Relaxed structures from a DFT study of these cases:
- the sublimation Cu(O2CtBu)(s) → Cu(O2CtBu)(g); chain structure, 10 formula units per primitive cell
- the sublimation 2 Cu(O2CtBu)(s) → Cu2C10H18O4(g); chain structure, 10 formula units per primitive cell
- solid Cu(O2CtBu); chain structure, 10 formula units per primitive cell
- gaseous Cu(O2CtBu); 10 formula units per primitive cell
- gaseous Cu2C10H18O4, the dimer of Cu(O2CtBu); 10 formula units per primitive cell

They can include metastable forms, forms that only their symmetry keeps from distorting, and reference structures, such as a clean host or a free molecule. Many lattices were held, and may come from another functional.

The crystal (Cu2C10H18O4), relaxed in rev-vdW-DF2 with the lattice free:
{"group": "P-1", "cell": {"a": 6.197, "b": 12.985, "c": 20.758, "alpha": 92.98, "beta": 95.52, "gamma": 100.94}, "sites": [["C", "2i", 0.0569, 0.6452, 0.9588], ["C", "2i", 0.0804, 0.0504, 0.5799], ["C", "2i", 0.0868, 0.1533, 0.6864], ["C", "2i", 0.1095, 0.0993, 0.897], ["C", "2i", 0.1265, 0.5991, 0.2823], ["C", "2i", 0.1347, 0.9677, 0.6859], ["C", "2i", 0.1449, 0.9297, 0.1145], ["C", "2i", 0.1829, 0.0684, 0.6506], ["C", "2i", 0.2066, 0.0294, 0.1603], ["C", "2i", 0.2365, 0.8386, 0.1434], ["C", "2i", 0.2401, 0.598, 0.516], ["C", "2i", 0.2428, 0.9567, 0.0506], ["C", "2i", 0.255, 0.433, 0.2594], ["C", "2i", 0.2789, 0.6879, 0.8679], ["C", "2i", 0.2806, 0.6394, 0.9335], ["C", "2i", 0.3084, 0.5248, 0.9265], ["C", "2i", 0.3148, 0.7927, 0.5037], ["C", "2i", 0.331, 0.5523, 0.27], ["C", "2i", 0.3658, 0.3019, 0.4775], ["C", "2i", 0.3972, 0.7025, 0.5377], ["C", "2i", 0.4063, 0.7268, 0.6108], ["C", "2i", 0.4341, 0.5986, 0.2111], ["C", "2i", 0.4365, 0.1011, 0.6538], ["C", "2i", 0.4708, 0.705, 0.9803], ["C", "2i", 0.4988, 0.4246, 0.6694], ["Cu", "2i", 0.0655, 0.242, 0.3078], ["Cu", "2i", 0.1996, 0.2411, 0.1885], ["Cu", "2i", 0.2258, 0.8572, 0.7941], ["Cu", "2i", 0.2897, 0.679, 0.734], ["Cu", "2i", 0.4089, 0.1399, 0.2775], ["H", "2i", 0.0011, 0.4191, 0.7598], ["H", "2i", 0.0318, 0.7269, 0.9623], ["H", "2i", 0.0534, 0.6147, 0.0074], ["H", "2i", 0.0535, 0.5676, 0.3253], ["H", "2i", 0.0714, 0.5999, 0.5277], ["H", "2i", 0.0812, 0.4025, 0.0738], ["H", "2i", 0.092, 0.8733, 0.3112], ["H", "2i", 0.1005, 0.9757, 0.4234], ["H", "2i", 0.1107, 0.2256, 0.6602], ["H", "2i", 0.1171, 0.1243, 0.5557], ["H", "2i", 0.1476, 0.9902, 0.5535], ["H", "2i", 0.1526, 0.8016, 0.5184], ["H", "2i", 0.1598, 0.1693, 0.9314], ["H", "2i", 0.1668, 0.8177, 0.1889], ["H", "2i", 0.1679, 0.172, 0.7363], ["H", "2i", 0.1736, 0.4766, 0.8931], ["H", "2i", 0.1759, 0.6852, 0.2904], ["H", "2i", 0.1786, 0.0343, 0.9172], ["H", "2i", 0.1806, 0.1172, 0.8512], ["H", "2i", 0.1864, 0.0255, 0.0314], ["H", "2i", 0.1911, 0.8897, 0.014], ["H", "2i", 0.1929, 0.7688, 0.1085], ["H", "2i", 0.2343, 0.5825, 0.4631], ["H", "2i", 0.2526, 0.2268, 0.4619], ["H", "2i", 0.2942, 0.5321, 0.5399], ["H", "2i", 0.296, 0.7753, 0.4507], ["H", "2i", 0.3037, 0.365, 0.4522], ["H", "2i", 0.3072, 0.4918, 0.9742], ["H", "2i", 0.3139, 0.5836, 0.1673], ["H", "2i", 0.3522, 0.4588, 0.6762], ["H", "2i", 0.3645, 0.3184, 0.5301], ["H", "2i", 0.3682, 0.2973, 0.0376], ["H", "2i", 0.4178, 0.8585, 0.1537], ["H", "2i", 0.4224, 0.4358, 0.799], ["H", "2i", 0.4252, 0.9747, 0.0582], ["H", "2i", 0.4285, 0.5425, 0.3732], ["H", "2i", 0.4318, 0.868, 0.5158], ["H", "2i", 0.4447, 0.3389, 0.6598], ["H", "2i", 0.4536, 0.7876, 0.9856], ["H", "2i", 0.4658, 0.5191, 0.9074], ["H", "2i", 0.4712, 0.6727, 0.0284], ["H", "2i", 0.4798, 0.1744, 0.6293], ["H", "2i", 0.4877, 0.8865, 0.2955], ["H", "2i", 0.4886, 0.6844, 0.2205], ["H", "2i", 0.4933, 0.96, 0.3712], ["O", "2i", 0.0329, 0.8833, 0.6538], ["O", "2i", 0.1416, 0.1113, 0.1406], ["O", "2i", 0.1866, 0.3855, 0.3082], ["O", "2i", 0.2032, 0.974, 0.7463], ["O", "2i", 0.2614, 0.3874, 0.2039], ["O", "2i", 0.2701, 0.6285, 0.8165], ["O", "2i", 0.281, 0.7866, 0.8686], ["O", "2i", 0.291, 0.6617, 0.644], ["O", "2i", 0.3191, 0.0265, 0.2146], ["O", "2i", 0.4676, 0.1875, 0.3653]]}

A free molecule (5 C, 1 Cu, 9 H and 2 O atoms), relaxed in rev-vdW-DF2:
17
pbc="F F F"
H 1.443 -0.625 1.508
H 2.153 -0.728 -0.131
H 1.924 0.861 0.644
H 0.817 0.021 -2.148
H 0.574 1.629 -1.407
H -0.829 0.686 -1.95
H -1.514 -1.446 -0.687
H -0.565 -1.973 0.731
H 0.136 -2.082 -0.912
O -0.983 0.292 2.035
Cu -2.185 1.899 2.353
O -1.387 1.807 0.451
C -0.815 0.731 0.839
C 1.487 -0.143 0.522
C 0.164 0.612 -1.486
C -0.504 -1.479 -0.248
C 0.086 -0.063 -0.113

A free molecule (10 C, 2 Cu, 18 H and 4 O atoms), relaxed in rev-vdW-DF2:
34
pbc="F F F"
H -4.266 -2.172 3.09
H -4.103 -1.212 1.597
H -3.265 -0.69 3.087
H -2.289 -3.499 3.99
H -1.29 -2.016 3.983
H -0.725 -3.481 3.135
H -3.467 -4.258 1.904
H -3.329 -3.334 0.381
H -1.935 -4.254 0.988
H 3.136 0.757 -3.299
H 4.157 2.225 -3.296
H 4.131 1.156 -1.87
H 3.531 4.214 -1.877
H 3.509 3.187 -0.417
H 2.088 4.172 -0.827
H 0.652 3.567 -2.877
H 1.107 2.168 -3.889
H 2.121 3.641 -3.883
O -0.87 -0.541 1.922
O 1.312 1.739 -0.03
O -1.233 -1.796 0.056
O 0.938 0.493 -1.899
Cu 0.239 0.641 1.017
C -1.406 -1.526 1.296
C 1.467 1.483 -1.276
Cu -0.156 -0.702 -0.992
C -3.568 -1.564 2.493
C -1.612 -2.878 3.383
C -2.793 -3.637 1.292
C 3.513 1.581 -2.677
C 2.9 3.564 -1.251
C 1.5 2.978 -3.26
C -2.344 -2.421 2.108
C 2.351 2.417 -2.104

A free molecule (10 C, 2 Cu, 18 H and 4 O atoms), relaxed in rev-vdW-DF2:
34
pbc="F F F"
H 4.235 3.15 -2.253
H 4.083 1.601 -1.372
H 3.399 3.099 -0.68
H 2.219 4.202 -3.343
H 1.346 4.186 -1.786
H 0.609 3.44 -3.22
H 3.178 2.082 -4.31
H 3.033 0.535 -3.425
H 1.597 1.268 -4.191
H -0.616 -3.497 3.148
H -2.24 -4.222 3.303
H -1.412 -4.197 1.722
H -4.096 -1.538 1.441
H -4.258 -3.102 2.293
H -3.469 -3.034 0.696
H -1.519 -1.325 4.19
H -3.119 -2.097 4.337
H -2.955 -0.536 3.479
O 0.233 1.874 -1.086
O -0.243 -1.884 1.068
O 1.846 0.266 -1.12
O -1.844 -0.264 1.124
Cu 0.862 -0.869 -0.029
C 1.37 1.411 -1.453
C -1.374 -1.415 1.445
Cu -0.866 0.865 0.021
C 3.573 2.543 -1.615
C 1.56 3.604 -2.693
C 2.53 1.485 -3.649
C -1.585 -3.628 2.646
C -3.602 -2.497 1.648
C -2.473 -1.505 3.669
C 2.249 2.278 -2.357
C -2.25 -2.279 2.355
